Relaxed structures from a DFT study of O at the coincidence interface of Ir(111) with Ti-terminated TiN(111)

They can include metastable forms and reference structures, such as a clean host or a free molecule. Learned potentials proposed many of the starting structures, and made any amorphous part.

A periodic cell (Ir96N39OTi52), relaxed in r2SCAN with the first 42 atoms held:
188
Lattice="10.8748 0 0 -5.4374 9.4178 0 5.4374 -3.1393 22.7769" pbc="T T T"
N 8.325 -2.415 18.509
N 11.258 -1.698 18.538
N 14.237 -1.001 18.509
N 6.295 -0.256 18.518
N 9.211 0.513 18.538
N 12.149 1.181 18.538
N 10.056 3.412 18.509
N 2.066 4.091 18.518
N 7.945 5.579 18.518
N -0.002 6.277 18.484
N 4.222 1.892 18.575
N 7.121 2.71 18.575
N 4.963 4.812 18.575
Ti 12.946 -2.128 19.702
Ti 5.066 -1.48 19.694
Ti 7.995 -0.733 19.702
Ti 10.873 -0.001 19.678
Ti 2.955 0.66 19.691
Ti 5.984 1.402 19.691
Ti 8.822 2.229 19.691
Ti 11.678 2.857 19.702
Ti 3.658 3.531 19.691
Ti 6.664 4.481 19.691
Ti 9.62 5.127 19.694
Ti 1.621 5.767 19.694
Ti 4.53 6.526 19.691
Ir 9.544 -0.803 21.832
Ir 12.232 -0.751 21.832
Ir 10.843 1.551 21.832
Ir -0.002 6.277 21.841
Ir 4.015 -0.765 21.875
Ir 6.721 -0.771 21.879
Ir 8.104 1.493 21.891
Ir 2.676 1.65 21.891
Ir 9.526 3.86 21.875
Ir 1.407 3.979 21.879
Ir 8.178 6.206 21.879
Ir 2.766 6.319 21.875
Ir 5.526 6.272 21.891
Ir 5.365 1.597 22.014
Ir 6.806 3.848 22.014
Ir 4.136 3.97 22.014
Ir -0.027 1.587 1.374
Ir 2.7 1.596 1.361
Ir 5.46 1.597 1.362
Ir 8.159 1.584 1.363
Ir 1.318 3.925 1.393
Ir 4.065 3.93 1.363
Ir -1.41 3.954 1.396
Ir 6.778 3.971 1.359
Ir -0.002 6.306 1.432
Ir 2.74 6.271 1.401
Ir 5.443 6.321 1.363
Ir -2.729 6.353 1.389
Ir 1.398 8.639 1.393
Ir 4.095 8.649 1.376
Ir -4.082 8.686 1.371
Ir -1.341 8.696 1.395
Ir 1.348 0.84 3.581
Ir 4.076 0.845 3.584
Ir 6.796 0.829 3.589
Ir 9.507 0.823 3.583
Ir -0.029 3.182 3.584
Ir 2.71 3.184 3.583
Ir 5.434 3.184 3.581
Ir 8.14 3.183 3.586
Ir -1.377 5.541 3.588
Ir 1.355 5.529 3.595
Ir 4.086 5.528 3.587
Ir 6.793 5.545 3.584
Ir -2.723 7.915 3.586
Ir 0.003 7.901 3.594
Ir 2.732 7.881 3.59
Ir 5.443 7.895 3.583
Ir 2.712 0.065 5.799
Ir 5.448 0.065 5.795
Ir 8.171 0.065 5.798
Ir 10.87 0.062 5.809
Ir 1.344 2.406 5.793
Ir 4.075 2.41 5.796
Ir 6.8 2.42 5.798
Ir 9.507 2.42 5.801
Ir -0.019 4.772 5.788
Ir 2.711 4.755 5.79
Ir 5.426 4.772 5.799
Ir 8.136 4.784 5.797
Ir -1.375 7.134 5.773
Ir 1.365 7.126 5.786
Ir 4.076 7.122 5.802
Ir 6.78 7.138 5.801
Ir 4.098 -0.672 7.995
Ir 6.841 -0.701 7.993
Ir 9.529 -0.728 8.036
Ir 12.232 -0.694 8.037
Ir 2.693 1.662 7.992
Ir 5.477 1.661 7.988
Ir 8.16 1.661 8.021
Ir 10.842 1.652 8.032
Ir 1.307 3.998 7.968
Ir 4.074 3.986 7.997
Ir 6.791 4.018 7.989
Ir 9.474 4.033 8.007
Ir 2.716 6.32 7.986
Ir 5.428 6.345 8.028
Ir -0.023 6.382 7.954
Ir 8.131 6.389 7.991
Ir 4.086 0.924 10.106
Ir 2.614 3.276 10.199
Ir 5.49 3.281 10.211
Ir 1.278 5.588 10.152
Ir -1.377 5.692 10.199
Ir 0.046 7.973 10.177
Ir 2.761 -1.382 10.323
Ir 9.53 0.844 10.338
Ir 6.876 0.868 10.319
Ir -0.076 3.254 10.299
Ir 8.144 3.313 10.31
Ir 4.022 5.535 10.291
Ir 6.784 5.651 10.326
Ir 2.746 7.865 10.265
Ir 5.462 7.955 10.349
Ir 1.336 0.921 10.395
O 4.126 1.758 11.92
Ti 3.831 3.634 12.432
Ti 4.921 -1.528 12.533
Ti 7.923 -0.694 12.505
Ti 10.855 -0.037 12.519
Ti 2.809 0.554 12.498
Ti 5.901 1.456 12.512
Ti 8.789 2.108 12.476
Ti 0.903 2.82 12.517
Ti 6.695 4.264 12.49
Ti 9.652 4.893 12.487
Ti 1.786 5.806 12.497
Ti 4.647 6.524 12.489
Ti 7.498 7.138 12.498
N 0.479 4.556 13.612
N 9.18 6.65 13.642
N 1.239 7.466 13.616
N 9.591 -1.221 13.657
N 12.504 -0.576 13.693
N 4.61 0.141 13.7
N 7.533 0.955 13.712
N 10.475 1.664 13.66
N 2.52 2.365 13.719
N 5.446 3.114 13.721
N 8.367 3.812 13.677
N 3.377 5.289 13.677
N 6.257 5.973 13.688
Ti 0.005 6.228 14.821
Ti 11.273 -1.727 14.882
Ti 3.325 -1.037 14.888
Ti 6.275 -0.287 14.868
Ti 9.2 0.477 14.876
Ti 12.119 1.158 14.901
Ti 4.179 1.883 14.896
Ti 7.126 2.641 14.878
Ti 10.056 3.347 14.857
Ti 2.1 4.079 14.864
Ti 5.009 4.803 14.863
Ti 7.945 5.51 14.852
Ti 2.929 6.984 14.854
N 12.95 -2.216 16.103
N 5.017 -1.482 16.081
N 7.944 -0.734 16.097
N 10.868 -0.026 16.109
N 2.932 0.683 16.105
N 5.862 1.427 16.114
N 8.793 2.167 16.109
N 11.725 2.877 16.091
N 3.768 3.593 16.111
N 6.685 4.325 16.115
N 9.624 5.047 16.083
N 1.673 5.776 16.081
N 4.579 6.493 16.109
Ti 6.688 -1.941 17.33
Ti 9.605 -1.208 17.319
Ti 12.549 -0.509 17.32
Ti 4.612 0.221 17.349
Ti 7.538 0.967 17.336
Ti 10.466 1.687 17.32
Ti 2.51 2.384 17.335
Ti 8.365 3.867 17.345
Ti 0.425 4.577 17.331
Ti 3.334 5.293 17.341
Ti 6.256 6.03 17.336
Ti 9.2 6.738 17.334
Ti 5.436 3.128 17.378

A periodic cell (Ir95N39OTi52), relaxed in r2SCAN with the first 42 atoms held:
187
Lattice="10.8748 0 0 -5.4374 9.4178 0 5.4374 -3.1393 22.7769" pbc="T T T"
N 8.325 -2.415 18.509
N 11.258 -1.698 18.538
N 14.237 -1.001 18.509
N 6.295 -0.256 18.518
N 9.211 0.513 18.538
N 12.149 1.181 18.538
N 10.056 3.412 18.509
N 2.066 4.091 18.518
N 7.945 5.579 18.518
N -0.002 6.277 18.484
N 4.222 1.892 18.575
N 7.121 2.71 18.575
N 4.963 4.812 18.575
Ti 12.946 -2.128 19.702
Ti 5.066 -1.48 19.694
Ti 7.995 -0.733 19.702
Ti 10.873 -0.001 19.678
Ti 2.955 0.66 19.691
Ti 5.984 1.402 19.691
Ti 8.822 2.229 19.691
Ti 11.678 2.857 19.702
Ti 3.658 3.531 19.691
Ti 6.664 4.481 19.691
Ti 9.62 5.127 19.694
Ti 1.621 5.767 19.694
Ti 4.53 6.526 19.691
Ir 9.544 -0.803 21.832
Ir 12.232 -0.751 21.832
Ir 10.843 1.551 21.832
Ir -0.002 6.277 21.841
Ir 4.015 -0.765 21.875
Ir 6.721 -0.771 21.879
Ir 8.104 1.493 21.891
Ir 2.676 1.65 21.891
Ir 9.526 3.86 21.875
Ir 1.407 3.979 21.879
Ir 8.178 6.206 21.879
Ir 2.766 6.319 21.875
Ir 5.526 6.272 21.891
Ir 5.365 1.597 22.014
Ir 6.806 3.848 22.014
Ir 4.136 3.97 22.014
Ir -0.036 1.576 1.383
Ir 2.689 1.587 1.372
Ir 5.447 1.588 1.369
Ir 8.148 1.574 1.368
Ir -1.418 3.942 1.407
Ir 1.307 3.914 1.404
Ir 4.053 3.919 1.372
Ir 6.768 3.961 1.368
Ir -2.74 6.34 1.402
Ir -0.014 6.294 1.444
Ir 2.727 6.259 1.409
Ir 5.43 6.308 1.371
Ir 1.386 8.629 1.4
Ir 4.083 8.637 1.383
Ir -4.093 8.674 1.385
Ir -1.354 8.688 1.407
Ir 1.329 0.819 3.601
Ir 4.065 0.827 3.604
Ir 6.779 0.814 3.595
Ir 9.487 0.806 3.59
Ir -0.042 3.161 3.6
Ir 2.696 3.17 3.609
Ir 5.415 3.171 3.597
Ir 8.117 3.163 3.602
Ir -1.396 5.525 3.613
Ir 1.339 5.51 3.612
Ir 4.066 5.511 3.599
Ir 6.772 5.525 3.601
Ir -2.741 7.896 3.6
Ir -0.018 7.886 3.607
Ir 2.709 7.865 3.605
Ir 5.419 7.874 3.595
Ir 8.144 0.041 5.817
Ir 10.844 0.041 5.818
Ir 2.694 0.051 5.808
Ir 5.429 0.053 5.814
Ir 1.328 2.382 5.813
Ir 4.052 2.398 5.828
Ir 6.774 2.402 5.825
Ir 9.483 2.394 5.816
Ir -0.041 4.741 5.807
Ir 2.685 4.737 5.827
Ir 5.395 4.754 5.83
Ir 8.108 4.76 5.819
Ir -1.398 7.117 5.805
Ir 1.332 7.103 5.806
Ir 4.036 7.103 5.822
Ir 6.747 7.117 5.818
Ir 4.08 -0.697 8.005
Ir 6.798 -0.731 8.011
Ir 12.22 -0.705 8.026
Ir 2.703 1.633 8.049
Ir 5.423 1.641 8.031
Ir 10.818 1.613 8.037
Ir 1.301 3.936 7.995
Ir 6.739 3.991 8.038
Ir 9.433 3.992 8.02
Ir -0.042 6.344 7.98
Ir 2.656 6.328 8.05
Ir 5.372 6.342 8.045
Ir 8.086 6.362 8.005
Ir 9.485 -0.763 8.071
Ir 8.116 1.612 8.054
Ir 4.035 3.993 8.07
Ir 1.138 5.426 10.17
Ir -1.453 5.634 10.199
Ir 0.044 7.868 10.159
Ir 4.125 0.827 10.296
Ir 6.85 0.791 10.29
Ir 9.485 0.793 10.309
Ir -0.147 3.161 10.318
Ir 2.611 3.169 10.32
Ir 8.081 3.247 10.315
Ir 3.919 5.537 10.262
Ir 6.697 5.598 10.331
Ir 5.526 7.945 10.324
Ir -2.685 7.992 10.299
Ir 1.302 0.864 10.357
Ir 5.388 3.212 10.357
O 3.047 7.042 11.529
Ti 7.873 -0.689 12.238
Ti 4.927 -1.46 12.498
Ti 10.87 -0.041 12.499
Ti 2.885 0.698 12.485
Ti 5.799 1.456 12.487
Ti 8.799 2.104 12.473
Ti 0.904 2.86 12.507
Ti 3.821 3.615 12.501
Ti 6.708 4.267 12.502
Ti 9.677 4.912 12.494
Ti 1.793 5.841 12.468
Ti 4.705 6.522 12.491
Ti 7.522 7.152 12.494
N 12.549 -0.544 13.643
N 4.589 0.219 13.649
N 7.53 0.936 13.622
N 10.485 1.666 13.64
N 0.473 4.552 13.638
N -1.664 6.678 13.624
N 1.241 7.48 13.59
N 9.625 -1.213 13.65
N 2.554 2.385 13.673
N 5.452 3.114 13.701
N 8.385 3.814 13.668
N 3.39 5.298 13.669
N 6.3 5.979 13.703
Ti 6.292 -0.257 14.805
Ti 9.204 0.466 14.844
Ti 7.959 5.516 14.846
Ti 0.011 6.239 14.817
Ti 11.318 -1.723 14.881
Ti 3.353 -0.997 14.857
Ti 12.148 1.172 14.868
Ti 4.2 1.897 14.859
Ti 7.123 2.634 14.853
Ti 10.06 3.344 14.858
Ti 2.109 4.081 14.856
Ti 5.037 4.799 14.87
Ti 2.948 7.01 14.852
N 12.973 -2.201 16.092
N 5.03 -1.467 16.066
N 7.945 -0.727 16.071
N 10.875 -0.018 16.084
N 2.941 0.694 16.097
N 5.867 1.432 16.102
N 8.793 2.159 16.091
N 11.732 2.878 16.089
N 3.775 3.601 16.11
N 6.698 4.325 16.113
N 9.638 5.051 16.079
N 1.68 5.786 16.071
N 4.594 6.506 16.096
Ti 6.687 -1.934 17.318
Ti 9.609 -1.207 17.311
Ti 12.549 -0.506 17.317
Ti 4.618 0.223 17.337
Ti 7.545 0.962 17.316
Ti 10.471 1.684 17.311
Ti 2.514 2.386 17.329
Ti 8.37 3.867 17.338
Ti 0.429 4.581 17.327
Ti 3.334 5.301 17.338
Ti 6.257 6.038 17.333
Ti 9.2 6.746 17.325
Ti 5.439 3.132 17.376

A slab (Ir96N39OTi52, net moment 6.9 μB), relaxed in r2SCAN with the first 42 atoms held:
188
Lattice="10.8748 0 0 -5.4374 9.4178 0 0 0 33.45" pbc="T T F"
N 9.21 0.513 12.511
N 1.273 1.18 12.511
N 4.221 1.892 12.548
N 7.12 2.71 12.548
N -0.82 3.412 12.482
N 2.065 4.091 12.491
N 4.962 4.812 12.548
N -2.931 5.579 12.491
N -0.003 6.277 12.458
N 2.887 7.002 12.482
N 5.82 7.72 12.511
N -2.076 8.417 12.482
N 0.857 9.162 12.491
Ti 2.953 0.66 13.664
Ti 5.983 1.402 13.664
Ti 8.821 2.228 13.664
Ti 0.802 2.857 13.676
Ti 3.657 3.531 13.664
Ti 6.663 4.481 13.664
Ti -1.256 5.127 13.667
Ti 1.619 5.767 13.667
Ti 4.529 6.525 13.664
Ti -3.367 7.29 13.676
Ti -0.372 7.937 13.667
Ti 2.556 8.684 13.676
Ti 5.435 9.417 13.651
Ir -0.034 1.551 15.805
Ir -1.351 3.859 15.848
Ir -0.003 6.277 15.814
Ir 2.764 6.319 15.848
Ir 4.106 8.614 15.805
Ir -4.081 8.667 15.805
Ir -1.423 8.653 15.848
Ir 8.103 1.493 15.865
Ir 2.675 1.649 15.865
Ir 1.406 3.979 15.853
Ir -2.698 6.206 15.853
Ir 5.525 6.271 15.865
Ir 1.283 8.647 15.853
Ir 5.364 1.596 15.988
Ir 6.804 3.847 15.988
Ir 4.135 3.97 15.988
O 9.198 0.482 5.381
Ti 10.801 0.019 6.422
Ti 8.796 2.102 6.428
Ti 2.558 8.744 6.426
Ti 2.896 0.723 6.513
Ti 5.832 1.454 6.53
Ti 0.847 2.91 6.524
Ti 3.762 3.621 6.509
Ti 6.702 4.321 6.518
Ti -1.261 5.042 6.507
Ti 1.684 5.82 6.512
Ti 4.605 6.499 6.524
Ti -3.372 7.259 6.507
Ti -0.4 7.979 6.508
N 4.594 0.239 7.617
N 7.525 0.969 7.613
N -0.419 1.69 7.608
N 2.512 2.41 7.624
N 5.434 3.14 7.629
N 8.358 3.866 7.615
N 0.417 4.59 7.612
N 3.341 5.309 7.624
N 6.271 6.031 7.616
N -1.678 6.76 7.591
N 1.25 7.483 7.61
N 4.178 8.21 7.608
N -3.764 8.931 7.611
Ti 9.2 0.485 8.815
Ti 1.257 1.191 8.819
Ti 4.182 1.928 8.834
Ti 7.116 2.668 8.831
Ti -0.857 3.385 8.819
Ti 2.087 4.101 8.822
Ti 5.016 4.824 8.833
Ti -2.938 5.567 8.817
Ti -0.01 6.269 8.811
Ti 2.913 7.003 8.82
Ti 5.86 7.736 8.817
Ti -2.082 8.45 8.819
Ti 0.843 9.162 8.817
N 2.929 0.715 10.067
N 5.86 1.45 10.076
N 8.784 2.178 10.066
N 0.837 2.889 10.06
N 3.763 3.615 10.079
N 6.684 4.346 10.076
N -1.259 5.07 10.055
N 1.669 5.794 10.055
N 4.589 6.523 10.066
N -3.356 7.239 10.06
N -0.42 7.968 10.055
N 2.507 8.701 10.06
N 5.433 9.416 10.063
Ti 4.613 0.235 11.318
Ti 7.542 0.978 11.308
Ti -0.409 1.695 11.292
Ti 2.508 2.392 11.313
Ti 8.361 3.879 11.316
Ti 0.424 4.584 11.309
Ti 3.331 5.302 11.319
Ti 6.248 6.043 11.312
Ti -1.681 6.753 11.308
Ti 1.248 7.492 11.307
Ti 4.167 8.216 11.293
Ti -3.769 8.918 11.293
Ti 5.434 3.136 11.353
Ir 1.344 0.803 18.115
Ir 9.502 0.763 18.115
Ir 0.006 3.153 18.119
Ir -1.342 5.479 18.135
Ir 1.357 5.517 18.136
Ir -2.714 7.833 18.119
Ir -0.025 7.837 18.136
Ir 2.699 7.848 18.119
Ir 5.457 7.848 18.115
Ir 4.033 0.783 18.156
Ir 6.756 0.759 18.151
Ir 5.434 3.138 18.193
Ir 8.176 3.103 18.156
Ir 2.713 3.184 18.151
Ir 4.094 5.53 18.156
Ir 6.833 5.472 18.151
Ir 8.152 0 20.343
Ir -1.349 2.341 20.345
Ir 1.36 2.354 20.343
Ir 0.008 4.705 20.345
Ir -1.369 7.055 20.345
Ir 1.355 7.072 20.345
Ir 4.08 7.079 20.345
Ir 6.795 7.06 20.343
Ir -2.737 9.412 20.345
Ir 5.435 9.417 20.334
Ir 6.797 2.344 20.364
Ir 4.067 2.356 20.364
Ir -2.708 4.693 20.354
Ir 2.724 4.726 20.354
Ir 5.442 4.714 20.364
Ir -0.021 9.413 20.354
Ir -0.001 1.566 22.577
Ir 2.713 1.566 22.578
Ir 5.435 1.566 22.578
Ir 8.158 1.566 22.578
Ir -1.359 3.921 22.571
Ir 1.357 3.922 22.57
Ir 4.074 3.925 22.578
Ir 6.797 3.923 22.578
Ir -2.721 6.278 22.571
Ir -0.002 6.277 22.565
Ir 2.717 6.281 22.571
Ir 5.435 6.282 22.578
Ir -4.083 8.632 22.577
Ir -1.365 8.63 22.571
Ir 1.358 8.632 22.57
Ir 4.077 8.634 22.577
Ir 1.357 0.782 24.786
Ir 4.075 0.782 24.783
Ir 6.795 0.783 24.783
Ir 9.515 0.783 24.787
Ir 0 3.138 24.783
Ir 2.716 3.139 24.782
Ir 5.436 3.138 24.784
Ir 8.157 3.137 24.783
Ir -1.359 5.491 24.78
Ir 1.357 5.495 24.779
Ir 4.076 5.495 24.783
Ir 6.796 5.493 24.783
Ir -2.721 7.845 24.782
Ir -0.004 7.846 24.78
Ir 2.715 7.848 24.783
Ir 5.435 7.848 24.787
Ir 8.154 0.001 26.956
Ir -1.359 2.353 26.956
Ir 1.361 2.353 26.956
Ir 4.077 2.352 26.954
Ir 6.796 2.353 26.954
Ir 0.001 4.707 26.953
Ir 2.718 4.708 26.953
Ir 5.436 4.707 26.954
Ir 8.156 4.706 26.953
Ir -1.361 7.06 26.952
Ir 1.358 7.063 26.952
Ir 4.076 7.063 26.956
Ir 6.794 7.06 26.956
Ir -2.72 9.415 26.956
Ir -0.002 9.417 26.953
Ir 5.436 9.417 26.958

A slab (Ir96N39OTi52, net moment 7.7 μB), relaxed in r2SCAN with the first 42 atoms held:
188
Lattice="10.8748 0 0 -5.4374 9.4178 0 0 0 33.45" pbc="T T F"
N 9.21 0.513 12.511
N 1.273 1.18 12.511
N 4.221 1.892 12.548
N 7.12 2.71 12.548
N -0.82 3.412 12.482
N 2.065 4.091 12.491
N 4.962 4.812 12.548
N -2.931 5.579 12.491
N -0.003 6.277 12.458
N 2.887 7.002 12.482
N 5.82 7.72 12.511
N -2.076 8.417 12.482
N 0.857 9.162 12.491
Ti 2.953 0.66 13.664
Ti 5.983 1.402 13.664
Ti 8.821 2.228 13.664
Ti 0.802 2.857 13.676
Ti 3.657 3.531 13.664
Ti 6.663 4.481 13.664
Ti -1.256 5.127 13.667
Ti 1.619 5.767 13.667
Ti 4.529 6.525 13.664
Ti -3.367 7.29 13.676
Ti -0.372 7.937 13.667
Ti 2.556 8.684 13.676
Ti 5.435 9.417 13.651
Ir -0.034 1.551 15.805
Ir -1.351 3.859 15.848
Ir -0.003 6.277 15.814
Ir 2.764 6.319 15.848
Ir 4.106 8.614 15.805
Ir -4.081 8.667 15.805
Ir -1.423 8.653 15.848
Ir 8.103 1.493 15.865
Ir 2.675 1.649 15.865
Ir 1.406 3.979 15.853
Ir -2.698 6.206 15.853
Ir 5.525 6.271 15.865
Ir 1.283 8.647 15.853
Ir 5.364 1.596 15.988
Ir 6.804 3.847 15.988
Ir 4.135 3.97 15.988
O 4.178 8.208 5.319
Ti 4.571 6.617 6.432
Ti 2.605 8.665 6.431
Ti 5.36 9.344 6.428
Ti 2.908 0.711 6.504
Ti 5.871 1.44 6.51
Ti 8.778 2.179 6.518
Ti 0.819 2.871 6.504
Ti 3.76 3.64 6.51
Ti 6.674 4.368 6.511
Ti -1.259 5.067 6.504
Ti 1.666 5.79 6.517
Ti -3.344 7.241 6.517
Ti -0.396 7.97 6.505
N 4.604 0.242 7.603
N 7.531 0.965 7.61
N -0.424 1.678 7.606
N 2.508 2.406 7.602
N 5.43 3.142 7.607
N 8.353 3.866 7.609
N 0.416 4.577 7.604
N 3.343 5.315 7.61
N 6.26 6.043 7.61
N -1.671 6.764 7.604
N 1.264 7.488 7.606
N -3.773 8.928 7.606
N 4.177 8.21 7.758
Ti 9.191 0.505 8.829
Ti 1.245 1.191 8.8
Ti 4.184 1.929 8.818
Ti 7.1 2.675 8.828
Ti -0.848 3.388 8.819
Ti 2.076 4.085 8.817
Ti 5.007 4.838 8.812
Ti -2.926 5.558 8.818
Ti -0.007 6.268 8.811
Ti 2.911 6.981 8.831
Ti 5.871 7.72 8.828
Ti -2.075 8.449 8.818
Ti 0.854 9.175 8.801
N -0.001 0 10.068
N 2.929 0.716 10.061
N 5.856 1.452 10.071
N 8.78 2.183 10.069
N 0.839 2.887 10.058
N 3.763 3.615 10.071
N 6.679 4.35 10.074
N -1.259 5.07 10.058
N 1.668 5.788 10.057
N 4.59 6.515 10.071
N -3.351 7.24 10.062
N -0.416 7.97 10.052
N 2.504 8.701 10.065
Ti 4.613 0.235 11.316
Ti 7.54 0.979 11.314
Ti -0.402 1.695 11.298
Ti 2.511 2.39 11.31
Ti 5.433 3.137 11.35
Ti 8.361 3.876 11.317
Ti 0.425 4.588 11.309
Ti 3.331 5.298 11.32
Ti 6.248 6.038 11.314
Ti -1.683 6.754 11.309
Ti 1.246 7.496 11.31
Ti 4.168 8.217 11.294
Ti -3.765 8.921 11.299
Ir 1.344 0.803 18.116
Ir 9.502 0.763 18.116
Ir 0.006 3.152 18.119
Ir -1.343 5.479 18.135
Ir 1.357 5.517 18.136
Ir -2.714 7.832 18.119
Ir -0.025 7.837 18.136
Ir 2.699 7.848 18.119
Ir 5.457 7.848 18.115
Ir 4.033 0.782 18.155
Ir 6.756 0.759 18.152
Ir 5.434 3.138 18.193
Ir 8.176 3.102 18.156
Ir 2.713 3.183 18.151
Ir 4.094 5.53 18.155
Ir 6.833 5.472 18.151
Ir 8.152 0 20.343
Ir -1.349 2.341 20.345
Ir 1.36 2.354 20.343
Ir 0.008 4.705 20.345
Ir -1.369 7.055 20.345
Ir 1.354 7.072 20.345
Ir 4.08 7.078 20.345
Ir 6.795 7.06 20.343
Ir -2.737 9.412 20.345
Ir 5.435 9.416 20.334
Ir 6.796 2.344 20.364
Ir 4.067 2.356 20.364
Ir -2.708 4.692 20.354
Ir 2.723 4.726 20.354
Ir 5.442 4.714 20.364
Ir -0.022 9.413 20.354
Ir -0.001 1.566 22.577
Ir 2.713 1.565 22.578
Ir 5.434 1.566 22.578
Ir 8.158 1.566 22.578
Ir -1.359 3.921 22.571
Ir 1.357 3.922 22.57
Ir 4.074 3.925 22.578
Ir 6.797 3.923 22.578
Ir -2.721 6.278 22.571
Ir -0.003 6.277 22.565
Ir 2.717 6.28 22.571
Ir 5.435 6.282 22.578
Ir -4.083 8.632 22.577
Ir -1.365 8.63 22.571
Ir 1.358 8.632 22.57
Ir 4.077 8.634 22.577
Ir 1.357 0.782 24.787
Ir 4.075 0.782 24.783
Ir 6.795 0.783 24.783
Ir 9.515 0.783 24.787
Ir 0 3.138 24.783
Ir 2.716 3.139 24.782
Ir 5.436 3.138 24.784
Ir 8.156 3.137 24.783
Ir -1.359 5.491 24.78
Ir 1.357 5.495 24.779
Ir 4.076 5.495 24.783
Ir 6.796 5.493 24.782
Ir -2.721 7.845 24.782
Ir -0.004 7.846 24.78
Ir 2.715 7.848 24.783
Ir 5.435 7.848 24.787
Ir 8.154 0.001 26.956
Ir -1.359 2.354 26.956
Ir 1.36 2.353 26.956
Ir 4.077 2.352 26.954
Ir 6.795 2.354 26.954
Ir 0.001 4.707 26.952
Ir 2.718 4.708 26.953
Ir 5.436 4.707 26.954
Ir 8.155 4.706 26.953
Ir -1.362 7.061 26.952
Ir 1.357 7.063 26.952
Ir 4.076 7.063 26.956
Ir 6.794 7.06 26.956
Ir -2.72 9.415 26.956
Ir -0.003 9.417 26.953
Ir 5.436 9.417 26.958
